Relaxed point defects in Mg2CdSe3 (Cc)

Each is one defect in a periodic cell, named by the atoms that it adds and removes. Nearby atoms may have rearranged, and its site needn't be the most stable one. Unless it was free, the lattice is the bulk crystal's, which may come from another functional.

Bi in place of one Mg atom (BiCd16Mg31Se48, charge +2, atomic moments summing to 0.7 μB), relaxed in r2SCAN+rVV10:
96
Lattice="-14.6531 0 -0.0125 -7.3265 12.6908 -0.0062 4.9006 0 -13.8157" pbc="T T T"
Bi -9.73 1.061 -13.812
Se 0.002 1.117 -12.985
Se -11.014 7.485 -12.987
Se -3.671 7.451 -12.989
Se -7.154 1.097 -12.926
Se -3.659 3.1 -12.918
Se -11.059 3.268 -12.877
Se -7.236 5.293 -12.911
Se 0.076 5.299 -12.909
Se -14.659 9.443 -12.922
Se -7.345 9.42 -12.915
Se -3.668 11.499 -12.884
Se -10.875 11.644 -12.914
Mg -3.627 3.171 -10.355
Mg -14.612 9.482 -10.352
Mg -10.972 11.627 -10.352
Cd 0.007 1.079 -10.328
Mg -7.302 5.316 -10.344
Mg -0.003 5.298 -10.347
Cd -10.956 7.439 -10.334
Cd -3.627 7.406 -10.338
Mg -7.308 9.495 -10.349
Cd -7.29 1.076 -10.184
Mg -10.966 3.168 -10.237
Mg -3.653 11.623 -10.244
Se -12.228 5.248 -9.559
Se -15.874 11.561 -9.556
Se -8.55 11.574 -9.557
Se -4.773 1.059 -9.463
Se 2.518 1.053 -9.47
Se -1.231 3.244 -9.47
Se -8.552 3.258 -9.466
Se -4.887 5.226 -9.549
Se -8.469 7.401 -9.465
Se -1.14 7.403 -9.462
Se -12.223 9.593 -9.473
Se -4.904 9.566 -9.476
Mg -12.197 1.051 -6.911
Mg -4.887 1.052 -6.899
Mg -8.522 3.2 -6.887
Mg -1.204 3.21 -6.913
Cd -12.189 5.287 -6.9
Cd -4.865 5.266 -6.902
Mg -15.874 7.398 -6.918
Mg -8.545 7.395 -6.908
Mg -12.191 9.537 -6.914
Mg -4.862 9.52 -6.909
Cd -15.857 11.604 -6.883
Cd -8.533 11.587 -6.915
Se -9.778 1.116 -6.11
Se -2.441 1.111 -6.128
Se -13.45 7.465 -6.111
Se -6.121 7.456 -6.106
Se -13.451 3.103 -6.046
Se -6.12 3.105 -6.022
Se -9.701 5.291 -6.02
Se -2.37 5.293 -6.018
Se -17.12 9.449 -6.032
Se -9.792 9.444 -6.027
Se -13.358 11.636 -6.028
Se -6.032 11.637 -6.04
Cd -9.731 1.086 -3.473
Cd -2.591 1.081 -3.517
Mg -6.112 3.165 -3.47
Mg -13.363 3.26 -3.516
Mg -9.765 5.307 -3.47
Mg -2.455 5.319 -3.476
Cd -6.084 7.405 -3.475
Cd -13.411 7.453 -3.479
Mg -17.075 9.491 -3.479
Mg -9.752 9.475 -3.48
Mg -6.057 11.547 -3.51
Mg -13.457 11.634 -3.479
Se 0.039 1.065 -2.729
Se -14.681 5.245 -2.666
Se -18.324 11.592 -2.664
Se -11.012 11.554 -2.663
Se -7.25 1.058 -2.566
Se -11.009 3.235 -2.573
Se -3.694 3.262 -2.57
Se -7.349 5.237 -2.642
Se -10.929 7.397 -2.568
Se -3.603 7.41 -2.561
Se -14.684 9.588 -2.568
Se -7.353 9.583 -2.576
Cd -14.569 5.423 -0.061
Mg -7.256 9.425 -0.051
Cd -18.212 11.486 -0.052
Mg -7.326 1.058 -0.019
Mg -3.759 3.203 -0.036
Mg -10.912 3.283 -0.04
Cd -7.319 5.269 -0.007
Mg -18.321 7.385 -0.027
Mg -10.979 7.398 -0.021
Mg -14.641 9.535 -0.016
Cd -11.129 11.594 -0.048

Bi in place of one Mg atom (BiCd8Mg15Se24, charge +2, atomic moments summing to 0.7 μB), loosely relaxed in HSE06:
48
Lattice="6.1136 -6.3454 -6.9047 6.1136 6.3454 -6.9047 8.5395 -6.3454 6.9172" pbc="T T T"
Mg 11.011 -1.057 -10.252
Se 9.751 -3.124 -9.47
Se 13.432 -1.131 -9.536
Se 9.832 1.049 -9.47
Mg 6.202 3.097 -6.961
Bi 6.122 -5.29 -6.885
Mg 13.452 -5.297 -6.914
Mg 9.841 -3.071 -6.933
Mg 17.013 -3.146 -6.938
Cd 13.438 -1.107 -6.882
Cd 6.192 -0.945 -6.948
Mg 9.803 1.04 -6.907
Se 15.874 -5.231 -6.073
Se 12.219 1.1 -6.1
Se 8.677 -5.249 -6.019
Se 12.195 -3.266 -6.014
Se 8.626 -1.05 -6.004
Se 8.547 3.084 -6.011
Mg 15.93 -9.447 -3.473
Mg 12.208 -7.39 -3.464
Mg 12.229 -3.205 -3.464
Cd 12.06 1.075 -3.488
Mg 8.569 3.147 -3.451
Cd 15.876 -5.263 -3.434
Mg 8.554 -1.049 -3.447
Cd 4.947 1.083 -3.422
Cd 8.556 -5.269 -3.277
Mg 4.902 -3.19 -3.332
Se 10.967 -9.43 -2.564
Se 14.627 -7.45 -2.635
Se 11.072 -5.293 -2.557
Se 14.625 -3.099 -2.566
Se 3.653 -1.088 -2.644
Se 10.978 -1.142 -2.637
Se 7.421 1.053 -2.556
Se 7.307 -3.09 -2.548
Mg 11.001 -5.3 -0.013
Mg 7.337 -3.158 0.017
Cd 3.747 -1.196 -0.025
Cd 10.851 -1.097 -0.027
Se 9.825 -7.382 0.892
Se 13.403 -5.209 0.851
Se 9.734 -3.278 0.902
Se 13.418 -1.193 0.939
Se 6.19 -1.05 0.894
Se 13.35 -9.438 0.951
Mg 9.806 -7.475 3.423
Se 8.572 -5.286 4.228

Bi in place of one Mg atom (BiCd8Mg15Se24, atomic moments summing to 0.6 μB), relaxed in HSE06:
48
Lattice="6.1136 -6.3454 -6.9047 6.1136 6.3454 -6.9047 8.5395 -6.3454 6.9172" pbc="T T T"
Mg 14.651 -3.164 -10.331
Mg 10.944 -1.033 -10.238
Se 13.397 -1.089 -9.53
Se 9.79 1.097 -9.455
Se 9.718 -3.117 -9.407
Bi 6.483 -5.856 -7.161
Mg 13.426 -5.265 -6.892
Mg 9.853 -3.052 -6.862
Cd 13.491 -1.044 -6.875
Mg 9.71 1.075 -6.911
Mg 6.121 3.177 -6.894
Cd 6.065 -1.176 -6.849
Se 12.144 1.12 -6.162
Se 15.834 -5.178 -6.067
Se 12.243 -3.191 -5.989
Se 8.584 -1.026 -5.999
Se 8.517 3.135 -5.985
Se 8.904 -5.21 -5.912
Mg 15.912 -9.435 -3.512
Mg 4.869 -3.174 -3.485
Cd 12.083 1.12 -3.531
Mg 12.225 -7.382 -3.433
Cd 15.835 -5.246 -3.42
Mg 12.225 -3.168 -3.433
Mg 8.523 -1.028 -3.449
Cd 4.885 1.097 -3.43
Cd 8.573 -5.231 -3.282
Se 10.951 -1.092 -2.65
Se 10.941 -9.415 -2.561
Se 14.634 -7.444 -2.594
Se 7.267 -3.069 -2.556
Se 3.649 -1.097 -2.61
Se 11.1 -5.272 -2.513
Se 14.616 -3.062 -2.538
Se 7.379 1.079 -2.541
Mg 11.057 -9.508 0.004
Mg 11.053 -5.29 0.037
Mg 7.333 -3.17 -0.002
Cd 3.775 -1.136 0.025
Cd 10.842 -1.038 -0.019
Se 9.877 -7.409 0.849
Se 9.731 -3.26 0.849
Se 13.405 -9.675 0.911
Se 13.461 -5.262 0.85
Se 6.251 -1.062 0.922
Se 13.255 -1.29 1.055
Mg 9.797 -7.425 3.397
Se 8.562 -5.253 3.933

Bi in place of one Mg atom (BiCd8Mg15Se24, charge -1), relaxed in HSE06:
48
Lattice="6.1136 -6.3454 -6.9047 6.1136 6.3454 -6.9047 8.5395 -6.3454 6.9172" pbc="T T T"
Mg 10.96 -1.102 -10.399
Mg 14.638 -3.175 -10.343
Se 9.774 -3.167 -9.465
Se 13.385 -1.106 -9.517
Se 9.8 1.002 -9.437
Bi 6.461 -4.558 -7.116
Cd 6.443 -1.553 -7.123
Mg 13.399 -5.299 -6.906
Mg 16.957 -3.161 -6.923
Mg 9.858 -3.064 -6.907
Cd 13.42 -1.005 -6.871
Mg 9.749 1.116 -6.901
Se 15.823 -5.282 -6.145
Se 12.168 1.19 -6.131
Se 12.26 -3.203 -6.001
Se 8.47 3.117 -5.992
Se 8.92 -5.168 -5.872
Se 8.759 -0.986 -5.927
Cd 4.897 1.042 -3.582
Mg 12.209 -7.374 -3.465
Cd 15.886 -5.171 -3.507
Cd 12.103 1.073 -3.49
Mg 12.234 -3.181 -3.445
Mg 8.553 -1.03 -3.402
Cd 8.563 -5.256 -3.26
Mg 4.807 -3.187 -3.292
Se 14.649 -7.386 -2.793
Se 10.939 -9.421 -2.578
Se 3.602 -1.059 -2.553
Se 10.972 -1.123 -2.607
Se 7.362 1.067 -2.554
Se 11.098 -5.282 -2.505
Se 7.265 -3.072 -2.54
Se 14.621 -3.078 -2.523
Mg 7.413 -3.138 0.022
Mg 11.156 -5.349 0.056
Mg 14.565 -3.228 0.07
Cd 3.659 -1.11 0.07
Cd 11.081 -1.111 0.063
Se 13.598 -5.485 0.731
Se 9.813 -3.299 0.83
Se 9.794 -7.367 0.873
Se 6.183 -1.077 0.89
Se 13.493 -1.141 0.941
Se 13.034 -9.322 1.16
Mg 9.766 -7.428 3.429
Mg 9.817 -3.118 3.392
Se 8.569 -5.25 3.969

Bi in place of one Mg atom (BiCd8Mg15Se24, charge +3), relaxed in HSE06:
48
Lattice="6.1136 -6.3454 -6.9047 6.1136 6.3454 -6.9047 8.5395 -6.3454 6.9172" pbc="T T T"
Mg 11.03 -1.034 -10.221
Se 9.768 -3.118 -9.507
Se 13.441 -1.143 -9.527
Se 9.826 1.048 -9.459
Mg 9.835 -3.024 -6.975
Cd 6.224 -0.883 -6.97
Mg 6.247 3.06 -6.994
Bi 6.128 -5.294 -6.871
Mg 13.446 -5.294 -6.919
Mg 16.977 -3.153 -6.945
Cd 13.436 -1.132 -6.873
Mg 9.834 1.037 -6.892
Se 15.866 -5.23 -6.057
Se 12.254 1.091 -6.078
Se 8.623 -5.255 -6.046
Se 12.16 -3.283 -6.026
Se 8.628 -1.039 -5.995
Se 8.56 3.073 -6.005
Mg 15.943 -9.402 -3.46
Mg 12.192 -7.383 -3.475
Mg 12.219 -3.213 -3.481
Cd 11.988 1.075 -3.488
Cd 15.873 -5.262 -3.426
Mg 8.559 -1.045 -3.44
Cd 4.975 1.085 -3.419
Mg 8.577 3.142 -3.444
Mg 4.921 -3.215 -3.298
Cd 8.539 -5.27 -3.226
Se 3.672 -1.094 -2.684
Se 10.97 -9.418 -2.555
Se 14.606 -7.439 -2.636
Se 11.057 -5.29 -2.577
Se 14.611 -3.105 -2.576
Se 10.98 -1.159 -2.629
Se 7.432 1.054 -2.554
Se 7.316 -3.082 -2.537
Cd 3.763 -1.25 -0.07
Mg 10.986 -5.3 -0.034
Mg 7.335 -3.147 0.029
Cd 10.791 -1.096 -0.037
Se 13.405 -9.483 0.917
Se 9.828 -7.377 0.907
Se 13.385 -5.188 0.853
Se 9.734 -3.288 0.927
Se 13.457 -1.149 0.9
Se 6.169 -1.037 0.887
Mg 9.82 -7.51 3.43
Se 8.555 -5.282 4.309

Cl in place of one Se atom (Cd8ClMg16Se23, charge -1), loosely relaxed in r2SCAN+rVV10:
48
Lattice="6.1136 -6.3454 -6.9047 6.1136 6.3454 -6.9047 8.5395 -6.3454 6.9172" pbc="T T T"
Mg 14.681 -3.126 -10.388
Mg 11.016 -1.066 -10.34
Se 13.411 -1.13 -9.594
Se 9.868 1.095 -9.475
Se 9.765 -3.112 -9.405
Cd 13.411 -1.125 -6.976
Mg 13.447 -5.381 -6.887
Mg 9.82 1.07 -6.9
Mg 6.152 3.189 -6.894
Mg 6.219 -5.292 -6.795
Mg 9.779 -3.242 -6.829
Se 15.887 -5.24 -6.086
Se 12.239 1.095 -6.102
Se 12.217 -3.305 -6.012
Se 8.633 -1.053 -6.047
Se 8.564 3.123 -6.042
Se 8.542 -5.178 -5.735
Mg 12.357 -7.528 -3.593
Mg 12.237 -3.285 -3.45
Mg 4.544 -3.023 -3.526
Mg 8.544 -0.943 -3.519
Cd 12.153 1.032 -3.451
Cd 15.883 -5.273 -3.428
Cd 4.934 1.075 -3.394
Cd 8.551 -4.936 -2.664
Cl 6.659 -2.224 -2.696
Se 10.973 -9.456 -2.595
Se 14.735 -7.509 -2.633
Se 11.307 -5.463 -2.603
Se 10.925 -1.207 -2.636
Se 14.637 -3.093 -2.549
Se 3.442 -0.956 -2.536
Se 7.453 1.142 -2.544
Mg 7.54 -3.436 -0.468
Mg 11.028 -5.316 -0.078
Mg 10.971 -9.486 -0.04
Cd 14.652 -7.414 0.011
Cd 11.007 -1.113 0.034
Cd 3.692 -0.936 0.167
Se 6.287 -1.26 0.746
Se 13.371 -9.577 0.879
Se 9.811 -7.392 0.887
Se 13.438 -5.233 0.866
Se 9.791 -3.282 0.907
Se 13.507 -1.058 0.91
Mg 9.628 -7.315 3.445
Mg 9.826 -3.256 3.461
Se 8.521 -5.249 4.436

Cl in place of one Se atom (Cd16ClMg32Se47, charge +1), relaxed in r2SCAN+rVV10:
96
Lattice="-14.6531 0 -0.0125 -7.3265 12.6908 -0.0062 4.9006 0 -13.8157" pbc="T T T"
Mg 1.271 3.17 -13.816
Cd -2.426 5.244 -13.815
Mg -13.423 7.35 -13.824
Mg -6.096 7.374 -13.823
Mg -9.708 9.53 -13.824
Cd -6.05 11.607 -13.816
Cl -7.353 1.144 -13.045
Se 0.011 1.098 -12.997
Se -3.673 7.434 -12.998
Se -11.003 7.476 -13.004
Se -10.962 3.102 -12.928
Se -3.714 3.069 -12.924
Se -7.255 5.252 -12.923
Se 0.075 5.256 -12.912
Se -14.693 9.423 -12.921
Se -7.315 9.446 -12.923
Se -3.528 11.644 -12.921
Se -10.887 11.654 -12.918
Mg -10.998 3.16 -10.365
Mg -3.635 3.181 -10.363
Mg -7.302 5.319 -10.363
Mg 0.005 5.281 -10.352
Cd -10.963 7.42 -10.354
Cd -3.643 7.419 -10.351
Mg -7.306 9.499 -10.36
Mg -10.976 11.613 -10.351
Mg -3.693 11.639 -10.362
Cd 0.022 1.077 -10.349
Mg -14.611 9.472 -10.349
Cd -7.321 1.077 -10.042
Se -12.223 5.241 -9.554
Se -15.902 11.555 -9.578
Se -8.558 11.581 -9.557
Se -4.787 1.056 -9.474
Se 2.52 1.057 -9.46
Se -1.245 3.228 -9.469
Se -8.581 3.266 -9.48
Se -4.896 5.234 -9.541
Se -8.471 7.4 -9.464
Se -1.146 7.393 -9.467
Se -12.225 9.58 -9.47
Se -4.903 9.578 -9.475
Mg -4.852 1.049 -6.882
Mg -12.212 1.058 -6.916
Mg -8.53 3.215 -6.886
Mg -1.204 3.19 -6.904
Cd -12.196 5.273 -6.901
Cd -4.857 5.273 -6.892
Mg -15.867 7.389 -6.917
Mg -8.545 7.399 -6.9
Mg -12.189 9.526 -6.905
Mg -4.879 9.523 -6.912
Cd -15.858 11.594 -6.892
Cd -8.53 11.602 -6.903
Se -9.775 1.112 -6.128
Se -2.431 1.104 -6.083
Se -6.121 7.45 -6.09
Se -13.448 7.458 -6.099
Se -13.454 3.108 -6.033
Se -6.122 3.101 -6.035
Se -9.704 5.297 -6.003
Se -2.365 5.29 -6.011
Se -17.127 9.443 -6.042
Se -9.791 9.451 -6.019
Se -13.356 11.636 -6.038
Se -6.027 11.635 -6.027
Cd -9.714 1.102 -3.484
Mg -13.428 3.171 -3.48
Mg -6.069 3.155 -3.465
Mg -2.446 5.298 -3.456
Cd -13.426 7.438 -3.453
Mg -17.078 9.484 -3.488
Mg -9.762 9.487 -3.458
Mg -13.42 11.632 -3.472
Mg -6.14 11.624 -3.48
Cd -2.419 1.071 -3.434
Mg -9.776 5.285 -3.442
Cd -6.1 7.406 -3.445
Se -14.674 5.241 -2.655
Se -18.346 11.598 -2.699
Se -7.241 1.053 -2.578
Se -11.032 3.211 -2.554
Se -3.67 3.236 -2.558
Se -7.347 5.213 -2.643
Se -10.932 7.391 -2.561
Se -3.602 7.408 -2.552
Se -14.689 9.6 -2.566
Se -7.355 9.575 -2.571
Se -10.997 11.572 -2.643
Se 0.099 1.057 -2.541
Cd -18.152 11.325 -0.128
Mg -14.648 1.059 -0.019
Mg -7.299 1.069 -0.029
Mg -10.995 3.179 -0.013
Cd -14.653 5.294 -0.018
Mg -7.345 9.508 -0.021

Cl in place of one Se atom (Cd8ClMg16Se23, charge +1), relaxed in HSE06:
48
Lattice="6.1136 -6.3454 -6.9047 6.1136 6.3454 -6.9047 8.5395 -6.3454 6.9172" pbc="T T T"
Mg 10.967 -1.043 -10.351
Se 13.407 -1.14 -9.555
Se 9.737 -3.115 -9.46
Se 9.833 1.064 -9.454
Mg 13.473 -5.272 -6.927
Mg 9.77 -3.158 -6.919
Cd 13.414 -1.096 -6.883
Mg 9.785 1.01 -6.896
Cl 8.51 -5.186 -6.137
Se 15.881 -5.226 -6.085
Se 12.214 1.127 -6.09
Se 12.152 -3.273 -6.026
Se 8.608 -1.091 -6.012
Se 8.505 3.073 -6.007
Mg 4.877 -3.199 -3.476
Mg 12.23 -3.17 -3.465
Mg 8.588 -1.032 -3.455
Cd 4.921 1.115 -3.469
Mg 12.222 -7.409 -3.443
Cd 15.876 -5.262 -3.44
Cd 12.251 1.083 -3.436
Mg 8.601 3.146 -3.44
Cd 8.53 -5.265 -3.113
Se 3.643 -1.084 -2.687
Se 10.988 -9.451 -2.558
Se 14.642 -7.457 -2.644
Se 11.064 -5.285 -2.577
Se 7.282 -3.062 -2.568
Se 14.625 -3.096 -2.573
Se 10.999 -1.102 -2.635
Se 7.403 1.058 -2.575
Cd 3.817 -1.367 -0.122
Mg 14.659 -11.633 -0.008
Mg 11.025 -9.505 0.004
Cd 14.654 -7.409 -0.002
Mg 10.997 -5.298 0.004
Mg 7.358 -3.135 0.016
Mg 14.644 -3.149 -0.019
Cd 11.026 -1.06 0.011
Se 13.417 -5.227 0.81
Se 13.442 -9.593 0.89
Se 9.817 -7.407 0.866
Se 9.763 -3.23 0.872
Se 6.174 -1.021 0.895
Se 13.534 -1.034 0.912
Mg 9.742 -7.399 3.422
Mg 9.773 -3.183 3.432
Se 8.642 -5.287 4.36

Cl in place of one Se atom (Cd8ClMg16Se23, charge -1), relaxed in HSE06:
48
Lattice="6.1136 -6.3454 -6.9047 6.1136 6.3454 -6.9047 8.5395 -6.3454 6.9172" pbc="T T T"
Mg 11.089 -0.969 -10.413
Se 9.817 -3.036 -9.607
Se 13.429 -1.19 -9.469
Se 9.857 1.087 -9.497
Mg 9.811 -2.92 -7.073
Mg 13.442 -5.391 -6.894
Cd 6.147 -1.052 -6.863
Mg 9.778 1.112 -6.944
Cd 13.386 -1.16 -6.846
Cl 8.06 -4.452 -6.692
Se 12.204 1.099 -6.157
Se 15.87 -5.222 -6.079
Se 12.107 -3.354 -6.011
Se 8.65 -0.954 -5.994
Se 8.462 3.035 -6.015
Cd 8.982 -5.877 -3.992
Mg 12.285 -7.424 -3.503
Cd 12.131 1.093 -3.53
Mg 8.503 3.085 -3.464
Cd 15.891 -5.268 -3.422
Mg 12.227 -3.228 -3.431
Mg 8.544 -1.198 -3.434
Mg 4.956 -3.095 -3.329
Cd 4.89 1.001 -3.34
Se 7.448 -3.393 -2.774
Se 10.939 -9.435 -2.574
Se 14.693 -7.482 -2.593
Se 10.99 -1.128 -2.641
Se 11.203 -5.338 -2.472
Se 14.635 -3.103 -2.548
Se 7.42 0.944 -2.538
Se 3.659 -1.077 -2.294
Mg 7.456 -3.279 -0.213
Mg 14.367 -11.438 -0.147
Mg 10.91 -9.436 -0.001
Mg 14.638 -3.159 0.023
Cd 11.009 -1.074 0.013
Mg 11.021 -5.345 0.05
Cd 3.638 -0.895 0.629
Se 6.359 -1.226 0.848
Se 13.542 -0.958 0.838
Se 13.416 -5.234 0.916
Se 9.799 -3.259 0.871
Se 13.261 -9.445 0.982
Se 9.77 -7.386 0.99
Mg 9.798 -3.2 3.439
Mg 9.852 -7.398 3.573
Se 8.52 -5.284 4.239

Cl in place of one Se atom (Cd8ClMg16Se23, atomic moments summing to 0.5 μB), relaxed in HSE06:
48
Lattice="6.1136 -6.3454 -6.9047 6.1136 6.3454 -6.9047 8.5395 -6.3454 6.9172" pbc="T T T"
Mg 14.674 -3.145 -10.315
Mg 11.044 -1.016 -10.349
Se 9.772 -3.069 -9.492
Se 13.445 -1.071 -9.529
Se 9.834 1.062 -9.454
Mg 13.459 -5.283 -6.902
Mg 9.782 -3.147 -6.941
Cd 6.111 -1.061 -6.899
Cd 13.41 -1.113 -6.892
Mg 9.77 1.011 -6.894
Cl 8.517 -5.248 -6.677
Se 15.879 -5.227 -6.071
Se 12.189 1.112 -6.09
Se 12.14 -3.287 -5.987
Se 8.607 -1.096 -5.994
Se 8.51 3.076 -5.992
Cd 8.615 -5.195 -3.525
Mg 4.926 -3.211 -3.459
Cd 12.167 1.078 -3.453
Mg 12.213 -7.377 -3.385
Cd 15.878 -5.263 -3.424
Mg 12.215 -3.217 -3.416
Mg 8.547 -1.077 -3.419
Cd 4.939 1.11 -3.419
Se 3.656 -1.112 -2.708
Se 14.654 -7.466 -2.623
Se 14.632 -3.093 -2.554
Se 10.977 -1.127 -2.619
Se 7.429 1.066 -2.55
Se 10.967 -9.44 -2.539
Se 11.106 -5.291 -2.47
Se 7.27 -3.067 -2.497
Mg 14.621 -11.635 -0.085
Cd 3.82 -1.343 -0.121
Mg 11.017 -9.497 0.021
Mg 7.347 -3.147 0.043
Mg 14.652 -3.149 0
Cd 11.015 -1.073 0.024
Mg 10.998 -5.306 0.059
Se 13.443 -9.607 0.892
Se 9.81 -7.418 0.902
Se 13.432 -5.22 0.856
Se 9.757 -3.232 0.908
Se 6.174 -1.028 0.947
Se 13.534 -1.025 0.901
Mg 9.745 -7.394 3.448
Mg 9.789 -3.186 3.458
Se 8.568 -5.283 4.287

Cr in place of one Cd atom (Cd7CrMg16Se24, charge +4), relaxed in r2SCAN+rVV10:
48
Lattice="6.1136 -6.3454 -6.9047 6.1136 6.3454 -6.9047 8.5395 -6.3454 6.9172" pbc="T T T"
Mg 11.093 -1.055 -10.392
Mg 14.739 -3.163 -10.347
Se 9.772 -3.083 -9.54
Se 13.477 -1.125 -9.532
Se 9.863 1.036 -9.548
Mg 9.817 -3.264 -6.998
Mg 9.815 1.16 -7.007
Mg 6.198 -5.406 -6.94
Mg 13.432 -5.27 -6.896
Mg 16.981 -3.135 -6.932
Cr 6.141 -1.073 -6.925
Cd 13.449 -1.087 -6.901
Mg 6.203 3.288 -6.923
Se 8.276 -1.053 -6.191
Se 15.877 -5.264 -6.067
Se 8.56 -5.237 -6.058
Se 12.175 1.08 -6.11
Se 12.156 -3.221 -6.039
Se 8.541 3.087 -6.003
Mg 12.107 -7.383 -3.474
Cd 15.947 -5.072 -3.469
Mg 12.187 -3.167 -3.49
Cd 12.187 1.049 -3.476
Cd 8.619 -5.315 -3.406
Mg 8.493 -1.057 -3.368
Mg 4.948 -3.161 -3.333
Cd 4.908 1.035 -3.214
Se 10.921 -1.112 -2.702
Se 7.339 -3.15 -2.58
Se 3.621 -1.135 -2.63
Se 7.416 1.088 -2.581
Se 11.034 -9.461 -2.54
Se 11.124 -5.273 -2.511
Se 14.56 -3.107 -2.519
Se 14.668 -7.421 -2.246
Cd 10.979 -1.098 -0.062
Mg 10.837 -5.331 -0.008
Mg 7.344 -3.192 0.006
Cd 3.719 -1.085 0.054
Se 13.613 -5.631 0.748
Se 13.613 -9.234 0.767
Se 9.756 -3.229 0.926
Se 6.232 -1.064 0.909
Se 13.455 -1.058 0.884
Se 9.825 -7.416 0.978
Mg 9.707 -7.387 3.527
Mg 9.812 -3.298 3.461
Se 8.548 -5.27 4.37

Cr in place of one Cd atom (Cd7CrMg16Se24, charge -2), relaxed in r2SCAN+rVV10:
48
Lattice="6.1136 -6.3454 -6.9047 6.1136 6.3454 -6.9047 8.5395 -6.3454 6.9172" pbc="T T T"
Mg 11.003 -1.028 -10.354
Se 13.434 -1.119 -9.551
Se 9.772 -3.09 -9.466
Se 9.834 1.064 -9.464
Mg 6.136 -5.284 -6.89
Mg 13.449 -5.264 -6.867
Mg 9.73 -3.095 -6.891
Cd 13.497 -1.079 -6.887
Mg 9.72 1 -6.9
Mg 6.124 3.182 -6.886
Cr 6.025 -1.111 -6.805
Se 8.573 -5.232 -6.086
Se 15.875 -5.202 -6.078
Se 8.374 -1.052 -6.08
Se 12.168 1.093 -6.095
Se 12.155 -3.221 -6.006
Se 8.542 3.094 -6
Mg 4.915 -3.193 -3.458
Mg 8.521 -1.042 -3.512
Cd 4.939 1.109 -3.515
Mg 15.878 -9.503 -3.365
Mg 12.295 -7.376 -3.359
Cd 15.805 -5.394 -3.396
Cd 8.567 -5.243 -3.428
Mg 12.25 -3.189 -3.437
Cd 12.216 1.084 -3.432
Mg 8.571 3.145 -3.442
Se 10.948 -1.129 -2.671
Se 3.695 -1.095 -2.646
Se 10.968 -9.421 -2.546
Se 11.075 -5.275 -2.521
Se 7.303 -3.076 -2.517
Se 14.646 -3.098 -2.539
Se 7.418 1.057 -2.521
Se 14.627 -7.526 -2.302
Mg 11.061 -9.496 0.02
Mg 11.043 -5.278 0.045
Mg 7.336 -3.169 0.049
Cd 3.723 -1.091 0.018
Cd 10.985 -1.07 0.001
Se 13.506 -5.354 0.749
Se 13.489 -9.51 0.88
Se 9.888 -7.395 0.93
Se 13.502 -1.045 0.911
Se 9.741 -3.25 0.958
Se 6.231 -1.041 0.971
Mg 9.801 -7.405 3.493
Se 8.617 -5.307 4.365

Cr in place of one Cd atom (Cd15CrMg32Se48, charge +2, atomic moments summing to 1.9 μB), relaxed in r2SCAN+rVV10:
96
Lattice="-14.6531 0 -0.0125 -7.3265 12.6908 -0.0062 4.9006 0 -13.8157" pbc="T T T"
Mg -2.432 1.052 -13.82
Se -7.526 5.293 -13.054
Se -10.865 7.227 -13.081
Se -7.33 1.106 -12.999
Se 0.021 1.144 -13.003
Se -10.876 3.338 -13.039
Se -3.714 7.453 -13.014
Se -3.725 3.115 -12.942
Se 0.055 5.289 -12.903
Se -14.64 9.42 -12.944
Se -7.336 9.46 -12.929
Se -10.908 11.594 -12.938
Se -3.581 11.681 -12.93
Mg -3.663 3.146 -10.373
Cd -3.66 7.439 -10.359
Mg -14.643 9.482 -10.378
Mg -7.283 9.536 -10.364
Mg -10.972 11.63 -10.372
Mg -3.65 11.66 -10.362
Cd -7.286 1.042 -10.345
Cd 0.01 1.097 -10.347
Mg -10.938 3.2 -10.335
Mg -7.351 5.29 -10.346
Mg -0.043 5.295 -10.341
Cd -10.951 7.379 -10.265
Se -12.256 5.221 -9.562
Se -4.921 5.234 -9.595
Se -15.882 11.56 -9.571
Se -8.553 11.589 -9.566
Se -4.799 1.038 -9.476
Se 2.527 1.104 -9.506
Se -8.547 3.227 -9.501
Se -1.269 3.243 -9.464
Se -8.448 7.416 -9.5
Se -1.169 7.403 -9.458
Se -12.222 9.552 -9.518
Se -4.894 9.609 -9.481
Mg -4.888 1.039 -6.916
Mg -12.21 1.079 -6.932
Mg -8.513 3.186 -6.92
Mg -1.223 3.189 -6.903
Cd -12.184 5.258 -6.889
Cd -4.868 5.266 -6.919
Mg -15.9 7.402 -6.913
Mg -8.523 7.405 -6.916
Mg -12.191 9.521 -6.925
Mg -4.868 9.555 -6.918
Cd -15.859 11.613 -6.92
Cd -8.526 11.616 -6.916
Se -9.784 1.124 -6.127
Se -2.464 1.109 -6.112
Se -9.684 5.294 -6.058
Se -13.468 7.434 -6.093
Se -6.099 7.464 -6.113
Se -13.478 3.131 -5.997
Se -6.114 3.105 -6.035
Se -2.363 5.29 -5.981
Se -9.788 9.446 -6.047
Se -17.124 9.458 -6.036
Se -13.364 11.616 -6.041
Se -6.032 11.661 -6.039
Cd -9.74 1.065 -3.488
Cd -2.458 1.051 -3.483
Mg -6.095 3.153 -3.475
Mg -9.735 5.293 -3.504
Cd -6.101 7.436 -3.47
Cd -13.373 7.53 -3.473
Mg -17.112 9.527 -3.49
Mg -9.735 9.516 -3.488
Mg -6.112 11.641 -3.483
Mg -13.438 11.656 -3.484
Mg -13.389 3.108 -3.448
Mg -2.503 5.304 -3.44
Se -7.327 5.238 -2.655
Se -18.348 11.599 -2.66
Se -11.022 11.561 -2.655
Se -7.261 1.061 -2.562
Se 0.038 1.064 -2.574
Se -3.677 3.233 -2.573
Se -11.003 3.257 -2.604
Se -10.909 7.39 -2.597
Se -3.588 7.417 -2.56
Se -14.711 9.596 -2.575
Se -7.346 9.593 -2.566
Se -14.655 5.266 -2.384
Mg -14.607 1.034 -0.055
Mg -10.995 3.129 -0.074
Mg -11.01 7.458 -0.066
Mg -3.701 3.233 -0.039
Cr -14.668 5.283 -0.027
Cd -7.347 5.268 -0.019
Mg -18.367 7.353 -0.045
Mg -7.319 9.54 -0.006
Mg -14.595 9.551 -0.04
Cd -18.307 11.597 -0.026
Cd -10.977 11.635 -0.021
